Relaxed structures from a DFT study of SiFI adsorbed on Si-terminated tetragonal WSi2(112)

They can include metastable forms and reference structures, such as a clean host or a free molecule. Learned potentials proposed many of the starting structures, and made any amorphous part.

A slab (FISi61W24), relaxed in rev-vdW-DF2 with the first 48 atoms held:
87
Lattice="12.8777 0 0 -3.2607 9.6582 0 0 0 25" pbc="T T F"
Si 3.079 3.092 6
Si 9.518 3.092 6
Si -0.154 6.311 6
Si 6.285 6.311 6
Si 3.051 9.531 6
Si 9.49 9.531 6
Si 5.51 2.3 6.67
Si 11.949 2.3 6.67
Si 2.276 5.519 6.67
Si 8.715 5.519 6.67
Si -0.957 8.739 6.67
Si 5.482 8.739 6.67
W 1.479 1.485 7.322
W 7.918 1.485 7.322
W 4.685 4.705 7.322
W 11.124 4.705 7.322
W 1.451 7.924 7.322
W 7.89 7.924 7.322
Si 3.887 0.671 7.973
Si 10.326 0.671 7.973
Si 0.654 3.89 7.973
Si 7.093 3.89 7.973
Si 3.86 7.109 7.973
Si 10.299 7.109 7.973
Si 3.085 3.098 8.643
Si 9.524 3.098 8.643
Si -0.148 6.317 8.643
Si 6.29 6.317 8.643
Si 3.057 9.537 8.643
Si 9.496 9.537 8.643
W 5.493 2.283 9.294
W 11.932 2.283 9.294
W 2.26 5.503 9.294
W 8.699 5.503 9.294
W -0.973 8.722 9.294
W 5.465 8.722 9.294
Si 1.462 1.468 9.946
Si 7.901 1.468 9.946
Si 4.668 4.688 9.946
Si 11.107 4.688 9.946
Si 1.435 7.907 9.946
Si 7.874 7.907 9.946
Si 3.893 0.676 10.616
Si 10.332 0.676 10.616
Si 0.66 3.896 10.616
Si 7.099 3.896 10.616
Si 3.866 7.115 10.616
Si 10.304 7.115 10.616
W 3.076 3.088 11.274
W 9.517 3.094 11.279
W -0.161 6.313 11.283
W 6.275 6.309 11.27
W 3.053 9.524 11.267
W 9.494 9.516 11.27
Si 5.509 2.301 11.876
Si 11.948 2.294 11.882
Si 2.27 5.509 11.879
Si 8.689 5.532 11.856
Si 5.473 8.739 11.879
Si -0.969 8.727 11.96
Si 11.13 4.669 12.742
Si 1.468 7.918 12.666
Si 1.483 1.446 12.753
Si 7.897 1.447 12.764
Si 4.663 4.664 12.762
Si 7.86 7.891 12.766
W 3.939 0.698 13.176
W 10.354 0.701 13.175
W 0.69 3.923 13.183
W 7.111 3.922 13.179
W 3.878 7.141 13.181
W 10.303 7.141 13.244
Si 3.081 3.017 13.9
Si 9.538 3.002 13.899
Si -0.154 6.257 13.889
Si 6.278 6.268 13.889
Si 3.06 9.477 13.892
Si 9.481 9.499 13.861
Si 8.966 5.306 14.302
Si -0.663 2.178 14.394
Si 5.713 2.201 14.363
Si 2.528 5.389 14.377
Si 5.697 8.642 14.387
Si -0.415 8.591 14.624
Si -2.161 7.506 15.722
F 9.664 8.264 16.702
I -1.393 5.599 17.178

A slab (FISi61W24), relaxed in rev-vdW-DF2 with the first 48 atoms held:
87
Lattice="12.8777 0 0 -3.2607 9.6582 0 0 0 25" pbc="T T F"
Si 3.079 3.092 6
Si 9.518 3.092 6
Si -0.154 6.311 6
Si 6.285 6.311 6
Si 3.051 9.531 6
Si 9.49 9.531 6
Si 5.51 2.3 6.67
Si 11.949 2.3 6.67
Si 2.276 5.519 6.67
Si 8.715 5.519 6.67
Si -0.957 8.739 6.67
Si 5.482 8.739 6.67
W 1.479 1.485 7.322
W 7.918 1.485 7.322
W 4.685 4.705 7.322
W 11.124 4.705 7.322
W 1.451 7.924 7.322
W 7.89 7.924 7.322
Si 3.887 0.671 7.973
Si 10.326 0.671 7.973
Si 0.654 3.89 7.973
Si 7.093 3.89 7.973
Si 3.86 7.109 7.973
Si 10.299 7.109 7.973
Si 3.085 3.098 8.643
Si 9.524 3.098 8.643
Si -0.148 6.317 8.643
Si 6.29 6.317 8.643
Si 3.057 9.537 8.643
Si 9.496 9.537 8.643
W 5.493 2.283 9.294
W 11.932 2.283 9.294
W 2.26 5.503 9.294
W 8.699 5.503 9.294
W -0.973 8.722 9.294
W 5.465 8.722 9.294
Si 1.462 1.468 9.946
Si 7.901 1.468 9.946
Si 4.668 4.688 9.946
Si 11.107 4.688 9.946
Si 1.435 7.907 9.946
Si 7.874 7.907 9.946
Si 3.893 0.676 10.616
Si 10.332 0.676 10.616
Si 0.66 3.896 10.616
Si 7.099 3.896 10.616
Si 3.866 7.115 10.616
Si 10.304 7.115 10.616
W 3.074 3.087 11.273
W 9.514 3.098 11.28
W -0.157 6.309 11.284
W 6.285 6.305 11.275
W 3.047 9.523 11.273
W 9.489 9.524 11.27
Si 5.499 2.294 11.873
Si 11.942 2.302 11.882
Si 2.268 5.513 11.883
Si 8.717 5.522 11.928
Si -0.977 8.745 11.887
Si 5.482 8.734 11.879
Si 1.472 7.895 12.702
Si 7.903 1.442 12.758
Si 1.477 1.451 12.755
Si 4.666 4.664 12.754
Si 11.096 4.684 12.767
Si 7.88 7.877 12.77
W 3.933 0.718 13.18
W 10.357 0.699 13.178
W 0.681 3.923 13.182
W 7.098 3.908 13.163
W 3.892 7.142 13.185
W 10.344 7.168 13.238
Si 3.079 3.033 13.893
Si 9.538 3.011 13.882
Si -0.154 6.217 13.916
Si 6.289 6.256 13.891
Si 3.07 9.479 13.893
Si 9.498 9.498 13.867
Si -0.661 2.169 14.396
Si 5.753 2.191 14.372
Si 2.55 5.384 14.384
Si -0.531 8.553 14.351
Si 5.72 8.633 14.387
Si 8.817 5.208 14.534
Si 9.924 6.825 15.701
F 9.017 7.823 16.603
I -1.204 6.042 17.301

A slab (FISi61W24), relaxed in rev-vdW-DF2 with the first 48 atoms held:
87
Lattice="12.8777 0 0 -3.2607 9.6582 0 0 0 25" pbc="T T F"
Si 3.079 3.092 6
Si 9.518 3.092 6
Si -0.154 6.311 6
Si 6.285 6.311 6
Si 3.051 9.531 6
Si 9.49 9.531 6
Si 5.51 2.3 6.67
Si 11.949 2.3 6.67
Si 2.276 5.519 6.67
Si 8.715 5.519 6.67
Si -0.957 8.739 6.67
Si 5.482 8.739 6.67
W 1.479 1.485 7.322
W 7.918 1.485 7.322
W 4.685 4.705 7.322
W 11.124 4.705 7.322
W 1.451 7.924 7.322
W 7.89 7.924 7.322
Si 3.887 0.671 7.973
Si 10.326 0.671 7.973
Si 0.654 3.89 7.973
Si 7.093 3.89 7.973
Si 3.86 7.109 7.973
Si 10.299 7.109 7.973
Si 3.085 3.098 8.643
Si 9.524 3.098 8.643
Si -0.148 6.317 8.643
Si 6.29 6.317 8.643
Si 3.057 9.537 8.643
Si 9.496 9.537 8.643
W 5.493 2.283 9.294
W 11.932 2.283 9.294
W 2.26 5.503 9.294
W 8.699 5.503 9.294
W -0.973 8.722 9.294
W 5.465 8.722 9.294
Si 1.462 1.468 9.946
Si 7.901 1.468 9.946
Si 4.668 4.688 9.946
Si 11.107 4.688 9.946
Si 1.435 7.907 9.946
Si 7.874 7.907 9.946
Si 3.893 0.676 10.616
Si 10.332 0.676 10.616
Si 0.66 3.896 10.616
Si 7.099 3.896 10.616
Si 3.866 7.115 10.616
Si 10.304 7.115 10.616
W 3.076 3.09 11.285
W 9.52 3.085 11.277
W -0.155 6.304 11.271
W 6.281 6.304 11.273
W 3.045 9.526 11.274
W 9.486 9.537 11.276
Si 5.502 2.294 11.883
Si 11.953 2.302 11.925
Si 2.255 5.525 11.887
Si 8.715 5.514 11.878
Si -0.964 8.741 11.88
Si 5.47 8.733 11.872
Si 4.702 4.679 12.71
Si 7.9 1.447 12.754
Si 1.449 1.46 12.773
Si 11.117 4.663 12.774
Si 1.446 7.889 12.755
Si 7.875 7.881 12.756
W 3.914 0.7 13.184
W 10.331 0.687 13.161
W 0.702 3.944 13.246
W 7.127 3.924 13.185
W 10.33 7.14 13.173
W 3.904 7.159 13.18
Si 3.095 3.01 13.898
Si 9.527 3.043 13.89
Si -0.147 6.273 13.879
Si 6.302 6.261 13.893
Si 3.051 9.473 13.893
Si 9.509 9.453 13.88
Si 5.785 2.167 14.385
Si 2.676 5.356 14.355
Si 8.95 5.423 14.385
Si -0.699 8.608 14.392
Si 5.723 8.632 14.371
Si 12.03 2.001 14.528
Si 0.316 3.557 15.72
F 1.472 2.983 16.706
I -1.021 5.03 17.21

A slab (FISi61W24), relaxed in rev-vdW-DF2 with the first 48 atoms held:
87
Lattice="12.8777 0 0 -3.2607 9.6582 0 0 0 25" pbc="T T F"
Si 3.079 3.092 6
Si 9.518 3.092 6
Si -0.154 6.311 6
Si 6.285 6.311 6
Si 3.051 9.531 6
Si 9.49 9.531 6
Si 5.51 2.3 6.67
Si 11.949 2.3 6.67
Si 2.276 5.519 6.67
Si 8.715 5.519 6.67
Si -0.957 8.739 6.67
Si 5.482 8.739 6.67
W 1.479 1.485 7.322
W 7.918 1.485 7.322
W 4.685 4.705 7.322
W 11.124 4.705 7.322
W 1.451 7.924 7.322
W 7.89 7.924 7.322
Si 3.887 0.671 7.973
Si 10.326 0.671 7.973
Si 0.654 3.89 7.973
Si 7.093 3.89 7.973
Si 3.86 7.109 7.973
Si 10.299 7.109 7.973
Si 3.085 3.098 8.643
Si 9.524 3.098 8.643
Si -0.148 6.317 8.643
Si 6.29 6.317 8.643
Si 3.057 9.537 8.643
Si 9.496 9.537 8.643
W 5.493 2.283 9.294
W 11.932 2.283 9.294
W 2.26 5.503 9.294
W 8.699 5.503 9.294
W -0.973 8.722 9.294
W 5.465 8.722 9.294
Si 1.462 1.468 9.946
Si 7.901 1.468 9.946
Si 4.668 4.688 9.946
Si 11.107 4.688 9.946
Si 1.435 7.907 9.946
Si 7.874 7.907 9.946
Si 3.893 0.676 10.616
Si 10.332 0.676 10.616
Si 0.66 3.896 10.616
Si 7.099 3.896 10.616
Si 3.866 7.115 10.616
Si 10.304 7.115 10.616
W 3.088 3.087 11.287
W 9.507 3.091 11.274
W -0.141 6.319 11.325
W 6.286 6.302 11.267
W 3.049 9.532 11.274
W 9.481 9.531 11.27
Si 5.504 2.288 11.881
Si 11.936 2.297 11.879
Si 2.259 5.522 11.926
Si 8.708 5.511 11.879
Si -0.953 8.729 11.876
Si 5.481 8.739 11.873
Si 1.425 1.468 12.733
Si 7.897 1.456 12.743
Si 4.7 4.68 12.688
Si 1.457 7.918 12.741
Si 11.076 4.672 12.753
Si 7.86 7.899 12.754
W 3.915 0.702 13.179
W 10.352 0.703 13.189
W 0.669 3.902 13.164
W 7.115 3.92 13.187
W 3.912 7.134 13.157
W 10.322 7.146 13.175
Si 3.043 3.014 13.895
Si 9.484 3.095 13.895
Si -0.268 6.254 13.934
Si 6.268 6.296 13.884
Si 3.036 9.474 13.902
Si 9.43 9.542 13.884
Si 5.687 2.217 14.388
Si 11.911 2.464 14.387
Si 8.699 5.648 14.392
Si 5.522 8.776 14.371
Si -1.097 8.985 14.358
Si 2.674 5.314 14.455
Si 1.082 6.193 15.895
F 0.307 5.233 16.941
I 1.584 8.229 17.256

A slab (FISi61W24), relaxed in rev-vdW-DF2 with the first 48 atoms held:
87
Lattice="12.8777 0 0 -3.2607 9.6582 0 0 0 25" pbc="T T F"
Si 3.079 3.092 6
Si 9.518 3.092 6
Si -0.154 6.311 6
Si 6.285 6.311 6
Si 3.051 9.531 6
Si 9.49 9.531 6
Si 5.51 2.3 6.67
Si 11.949 2.3 6.67
Si 2.276 5.519 6.67
Si 8.715 5.519 6.67
Si -0.957 8.739 6.67
Si 5.482 8.739 6.67
W 1.479 1.485 7.322
W 7.918 1.485 7.322
W 4.685 4.705 7.322
W 11.124 4.705 7.322
W 1.451 7.924 7.322
W 7.89 7.924 7.322
Si 3.887 0.671 7.973
Si 10.326 0.671 7.973
Si 0.654 3.89 7.973
Si 7.093 3.89 7.973
Si 3.86 7.109 7.973
Si 10.299 7.109 7.973
Si 3.085 3.098 8.643
Si 9.524 3.098 8.643
Si -0.148 6.317 8.643
Si 6.29 6.317 8.643
Si 3.057 9.537 8.643
Si 9.496 9.537 8.643
W 5.493 2.283 9.294
W 11.932 2.283 9.294
W 2.26 5.503 9.294
W 8.699 5.503 9.294
W -0.973 8.722 9.294
W 5.465 8.722 9.294
Si 1.462 1.468 9.946
Si 7.901 1.468 9.946
Si 4.668 4.688 9.946
Si 11.107 4.688 9.946
Si 1.435 7.907 9.946
Si 7.874 7.907 9.946
Si 3.893 0.676 10.616
Si 10.332 0.676 10.616
Si 0.66 3.896 10.616
Si 7.099 3.896 10.616
Si 3.866 7.115 10.616
Si 10.304 7.115 10.616
W 3.076 3.093 11.271
W 9.51 3.092 11.27
W -0.145 6.305 11.29
W 6.274 6.311 11.275
W 3.052 9.522 11.267
W 9.504 9.542 11.321
Si 5.508 2.3 11.874
Si 11.95 2.29 11.884
Si 2.27 5.508 11.881
Si 8.703 5.514 11.877
Si -0.974 8.743 11.922
Si 5.473 8.732 11.88
Si 1.488 1.484 12.721
Si 4.665 4.676 12.747
Si 11.073 4.685 12.737
Si 1.462 7.9 12.704
Si 7.843 7.89 12.743
Si 7.889 1.458 12.755
W 3.936 0.695 13.16
W 10.35 0.704 13.175
W 0.683 3.918 13.187
W 7.119 3.924 13.19
W 3.881 7.141 13.187
W 10.313 7.124 13.159
Si 3.074 3.04 13.887
Si 9.459 3.101 13.883
Si -0.188 6.235 13.899
Si 6.255 6.312 13.897
Si 3.041 9.513 13.883
Si 9.374 9.455 13.935
Si 5.577 2.308 14.373
Si 11.807 2.54 14.374
Si 2.457 5.437 14.387
Si 8.687 5.678 14.381
Si 5.503 8.829 14.396
Si -0.605 8.537 14.456
Si -2.125 9.582 15.869
F 1.579 1.311 16.58
I 9.406 8.41 17.592
